Relaxed crystal structures

Ce8Re13B12 (R-3m), relaxed in r2SCAN:
{"group": "R-3m", "cell": {"a": 10.64, "c": 14.464}, "sites": [["Ce", "6c", 0, 0, 0.3526], ["Ce", "18h", 0.1675, 0.8325, 0.015], ["Re", "3a", 0, 0, 0], ["Re", "18h", 0.0843, 0.9157, 0.8404], ["Re", "18h", 0.1573, 0.8427, 0.2478], ["B", "18g", 0.172, 0, 0.5], ["B", "18g", 0.3474, 0, 0.5]]}

CeB6 (Pm-3m), relaxed in r2SCAN:
{"group": "Pm-3m", "cell": {"a": 4.127}, "sites": [["Ce", "1a", 0, 0, 0], ["B", "6f", 0.1993, 0.5, 0.5]]}

CeNi4B (P6/mmm), relaxed in r2SCAN:
{"group": "P6/mmm", "cell": {"a": 4.957, "c": 6.965}, "sites": [["Ce", "1a", 0, 0, 0], ["Ce", "1b", 0, 0, 0.5], ["Ni", "2c", "1/3", "2/3", 0], ["Ni", "6i", 0.5, 0, 0.2913], ["B", "2d", "1/3", "2/3", 0.5]]}

Ce3Si2B12 (Cmmm), relaxed in r2SCAN:
{"group": "Cmmm", "cell": {"a": 4.151, "b": 23.22, "c": 4.151}, "sites": [["Ce", "2c", 0.5, 0, 0.5], ["Ce", "4j", 0, 0.3296, 0.5], ["Si", "4i", 0, 0.2282, 0], ["B", "4i", 0, 0.0354, 0], ["B", "4i", 0, 0.143, 0], ["B", "8p", 0.3004, 0.089, 0], ["B", "8n", 0, 0.0886, 0.301]]}

Ce3Ga2B12 (Cmmm), relaxed in r2SCAN:
{"group": "Cmmm", "cell": {"a": 4.158, "b": 23.899, "c": 4.136}, "sites": [["Ce", "2c", 0.5, 0, 0.5], ["Ce", "4j", 0, 0.3354, 0.5], ["Ga", "4i", 0, 0.2257, 0], ["B", "4i", 0, 0.0345, 0], ["B", "4i", 0, 0.1395, 0], ["B", "8p", 0.3002, 0.0869, 0], ["B", "8n", 0, 0.0864, 0.3004]]}

Ce2GaB9 (Cmmm), relaxed in r2SCAN:
{"group": "Cmmm", "cell": {"a": 4.15, "b": 32.166, "c": 4.134}, "sites": [["Ce", "4j", 0, 0.4351, 0.5], ["Ce", "4j", 0, 0.3136, 0.5], ["Ga", "4i", 0, 0.2319, 0], ["B", "4i", 0, 0.0386, 0], ["B", "4i", 0, 0.0899, 0], ["B", "4i", 0, 0.1679, 0], ["B", "4g", 0.3001, 0, 0], ["B", "4k", 0, 0, 0.3002], ["B", "8p", 0.3003, 0.1288, 0], ["B", "8n", 0, 0.1284, 0.3006]]}

Ce2AlB9 (Cmmm), relaxed in r2SCAN:
{"group": "Cmmm", "cell": {"a": 4.165, "b": 32.553, "c": 4.126}, "sites": [["Ce", "4j", 0, 0.4362, 0.5], ["Ce", "4j", 0, 0.3165, 0.5], ["Al", "4i", 0, 0.2304, 0], ["B", "4i", 0, 0.0381, 0], ["B", "4i", 0, 0.0887, 0], ["B", "4i", 0, 0.166, 0], ["B", "4g", 0.3002, 0, 0], ["B", "4k", 0, 0, 0.3003], ["B", "8p", 0.3004, 0.127, 0], ["B", "8n", 0, 0.1269, 0.3005]]}

Ce2Re3Si5 (P4/mnc), relaxed in r2SCAN:
{"group": "P4/mnc", "cell": {"a": 10.997, "c": 5.612}, "sites": [["Ce", "8h", 0.0752, 0.2371, 0], ["Re", "8h", 0.3754, 0.3554, 0], ["Re", "4d", 0, 0.5, 0.25], ["Si", "8g", 0.1726, 0.6726, 0.25], ["Si", "4e", 0, 0, 0.2553], ["Si", "8h", 0.1841, 0.4769, 0]]}

Ce3Ga2B12 (I41/amd), relaxed in r2SCAN:
{"group": "I4_1/amd", "origin": 1, "cell": {"a": 4.152, "c": 47.846}, "sites": [["Ce", "4b", 0, 0, 0.5], ["Ce", "8e", 0, 0, 0.4176], ["Ga", "8e", 0, 0, 0.1128], ["B", "8e", 0, 0, 0.0172], ["B", "8e", 0, 0, 0.0697], ["B", "16h", 0, 0.3001, 0.0434], ["B", "16h", 0, 0.3003, 0.9569]]}

Ce3Ga2B12 (I4/mmm), relaxed in r2SCAN:
{"group": "I4/mmm", "cell": {"a": 4.133, "c": 24.478}, "sites": [["Ce", "2b", 0, 0, 0.5], ["Ce", "4e", 0, 0, 0.3457], ["Ga", "4e", 0, 0, 0.2261], ["B", "4e", 0, 0, 0.0335], ["B", "4e", 0, 0, 0.138], ["B", "16n", 0, 0.3002, 0.0845]]}
